Relaxed structures: P63/mmc Mg(0001) on Fm-3m Al(111)

13 cells of Mg(0001) on 16 of Al(111), with [52-70] along [10-1]; the film is strained by −0.7% and −0.7% in the plane and +0.5% along its normal. The learned potential PET-MAD placed the film on the substrate, for up to three pairs of terminations. DFT then relaxed up to 6 Å on each side of the interface, with the rest of the substrate held and the rest of the film rigid, and the same atoms of each slab alone.

The interface (Al96Mg65), relaxed in r2SCAN+rVV10:
161
Lattice="11.2508 0 0 -5.6254 9.7434 0 0 0 38.4" pbc="T T F"
Al 1.405 0.803 6.995
Al 4.217 0.803 6.995
Al 7.03 0.803 6.995
Al 9.843 0.803 6.995
Al -0.002 3.239 6.995
Al 2.811 3.239 6.995
Al 5.624 3.239 6.995
Al 8.436 3.239 6.995
Al -1.408 5.675 6.995
Al 1.405 5.675 6.995
Al 4.217 5.675 6.995
Al 7.03 5.675 6.995
Al -2.814 8.111 6.995
Al -0.002 8.111 6.995
Al 2.811 8.111 6.995
Al 5.624 8.111 6.995
Al 0.002 1.62 9.314
Al 2.814 1.62 9.314
Al 5.627 1.62 9.314
Al 8.44 1.62 9.314
Al -1.405 4.056 9.314
Al 1.408 4.056 9.314
Al 4.221 4.056 9.314
Al 7.033 4.056 9.314
Al -2.811 6.492 9.314
Al 0.002 6.492 9.314
Al 2.814 6.492 9.314
Al 5.627 6.492 9.314
Al -4.217 8.927 9.314
Al -1.405 8.927 9.314
Al 1.408 8.927 9.314
Al 4.221 8.927 9.314
Al 0 0 11.61
Al 2.813 0 11.61
Al 5.625 0 11.61
Al 8.438 0 11.61
Al -1.406 2.436 11.61
Al 1.406 2.436 11.61
Al 4.219 2.436 11.61
Al 7.032 2.436 11.61
Al -2.813 4.872 11.61
Al 0 4.872 11.61
Al 2.813 4.872 11.61
Al 5.625 4.872 11.61
Al -4.219 7.308 11.61
Al -1.406 7.308 11.61
Al 1.406 7.308 11.61
Al 4.219 7.308 11.61
Al 1.406 0.812 13.907
Al 4.219 0.812 13.907
Al 7.032 0.812 13.907
Al 9.844 0.812 13.907
Al 0 3.248 13.907
Al 2.813 3.248 13.907
Al 5.625 3.248 13.907
Al 8.438 3.248 13.907
Al -1.406 5.684 13.907
Al 1.406 5.684 13.907
Al 4.219 5.684 13.907
Al 7.032 5.684 13.907
Al -2.813 8.12 13.907
Al 0 8.12 13.907
Al 2.813 8.12 13.907
Al 5.625 8.12 13.907
Al -0.011 1.62 16.23
Al 2.791 1.631 16.231
Al 5.629 1.637 16.235
Al 8.446 1.626 16.237
Al 4.198 4.048 16.236
Al -1.436 4.071 16.23
Al 1.363 4.055 16.206
Al -2.831 6.512 16.241
Al -0.036 6.515 16.175
Al 2.806 6.474 16.169
Al 5.62 6.476 16.227
Al -4.221 8.938 16.23
Al 4.236 8.917 16.204
Al -1.414 8.965 16.213
Al 1.421 8.953 16.172
Al 7.023 4.059 16.263
Al 1.404 7.327 18.346
Al 5.755 0.058 18.502
Al 4.202 2.437 18.546
Al 2.663 4.832 18.496
Al -0.112 4.987 18.488
Al 4.177 7.167 18.489
Al -1.383 7.456 18.517
Al 2.917 9.672 18.505
Al 2.844 0.069 18.578
Al 1.311 2.449 18.567
Al 7.104 2.439 18.602
Al -1.413 2.458 18.55
Al 5.564 4.801 18.599
Al -2.855 4.946 18.606
Al 7.017 7.3 18.555
Al 5.649 9.67 18.576
Mg 2.716 2.006 21.05
Mg 7.663 0.59 21.075
Mg -0.362 1.343 21.053
Mg 5.646 2.84 21.073
Mg 8.704 3.466 21.079
Mg 0.661 4.213 21.06
Mg 3.681 5.17 21.075
Mg 6.634 5.819 21.076
Mg -1.622 6.346 21.075
Mg 1.359 7.266 21.106
Mg 4.364 8.213 21.062
Mg -3.874 8.771 21.052
Mg -0.932 9.413 21.059
Mg 9.553 0.078 23.636
Mg 1.354 0.789 23.631
Mg 4.389 1.513 23.632
Mg -0.792 3.049 23.639
Mg 2.268 3.785 23.634
Mg 0.077 6.013 23.644
Mg 3.096 6.805 23.64
Mg 6.096 7.541 23.633
Mg -2.128 8.242 23.633
Mg 0.899 9.022 23.641
Mg 7.398 2.292 23.661
Mg 5.266 4.54 23.658
Mg -2.97 5.266 23.661
Mg 7.846 0.541 26.226
Mg -0.376 1.29 26.226
Mg 2.653 2.04 26.226
Mg 5.682 2.789 26.226
Mg 8.711 3.539 26.226
Mg 0.489 4.288 26.226
Mg 3.519 5.038 26.226
Mg 6.548 5.787 26.226
Mg -1.674 6.537 26.226
Mg 1.355 7.286 26.226
Mg 4.384 8.036 26.226
Mg -3.838 8.785 26.226
Mg -0.809 9.535 26.226
Mg 9.579 0.04 28.831
Mg 1.357 0.79 28.831
Mg 4.386 1.539 28.831
Mg 7.415 2.289 28.831
Mg -0.807 3.038 28.831
Mg 2.222 3.788 28.831
Mg 5.251 4.537 28.831
Mg -2.97 5.287 28.831
Mg 0.059 6.036 28.831
Mg 3.088 6.786 28.831
Mg 6.117 7.535 28.831
Mg -2.105 8.285 28.831
Mg 0.924 9.034 28.831
Mg 7.846 0.54 31.456
Mg -0.376 1.29 31.456
Mg 2.654 2.039 31.456
Mg 5.683 2.789 31.456
Mg 8.712 3.538 31.456
Mg 0.49 4.288 31.456
Mg 3.519 5.037 31.456
Mg 6.548 5.787 31.456
Mg -1.674 6.536 31.456
Mg 1.355 7.286 31.456
Mg 4.384 8.035 31.456
Mg -3.837 8.785 31.456
Mg -0.808 9.534 31.456

The strained slab of P63/mmc Mg(0001) alone (Mg65), relaxed in r2SCAN+rVV10:
65
Lattice="11.2508 0 0 -5.6254 9.7434 0 0 0 24" pbc="T T F"
Mg 7.849 0.528 6.776
Mg -0.372 1.281 6.776
Mg 2.658 2.031 6.775
Mg 5.686 2.779 6.775
Mg 8.716 3.528 6.772
Mg 0.492 4.277 6.774
Mg 3.523 5.028 6.784
Mg 6.552 5.778 6.773
Mg -1.67 6.528 6.777
Mg 1.36 7.276 6.775
Mg 4.389 8.025 6.776
Mg -3.833 8.776 6.774
Mg -0.806 9.524 6.776
Mg 9.584 0.033 9.4
Mg 1.362 0.784 9.399
Mg 4.388 1.535 9.4
Mg 7.419 2.28 9.398
Mg -0.801 3.031 9.401
Mg 2.227 3.778 9.4
Mg 5.257 4.53 9.401
Mg -2.964 5.277 9.398
Mg 0.064 6.029 9.4
Mg 3.094 6.78 9.402
Mg 6.123 7.527 9.401
Mg -2.102 8.279 9.4
Mg 0.927 9.027 9.401
Mg 7.852 0.532 11.997
Mg -0.37 1.282 11.997
Mg 2.659 2.031 11.997
Mg 5.688 2.781 11.997
Mg 8.718 3.53 11.997
Mg 0.496 4.28 11.997
Mg 3.525 5.029 11.997
Mg 6.554 5.779 11.997
Mg -1.668 6.528 11.997
Mg 1.361 7.278 11.997
Mg 4.39 8.027 11.997
Mg -3.832 8.777 11.997
Mg -0.802 9.526 11.997
Mg 9.585 0.032 14.602
Mg 1.363 0.781 14.602
Mg 4.392 1.531 14.602
Mg 7.421 2.28 14.602
Mg -0.801 3.03 14.602
Mg 2.228 3.779 14.602
Mg 5.258 4.529 14.602
Mg -2.964 5.278 14.602
Mg 0.065 6.028 14.602
Mg 3.094 6.777 14.602
Mg 6.123 7.527 14.602
Mg -2.099 8.276 14.602
Mg 0.93 9.026 14.602
Mg 7.853 0.532 17.228
Mg -0.369 1.281 17.228
Mg 2.66 2.031 17.228
Mg 5.689 2.78 17.228
Mg 8.718 3.53 17.228
Mg 0.496 4.279 17.228
Mg 3.525 5.029 17.228
Mg 6.554 5.778 17.228
Mg -1.667 6.528 17.228
Mg 1.362 7.277 17.228
Mg 4.391 8.027 17.228
Mg -3.831 8.776 17.228
Mg -0.802 9.526 17.228
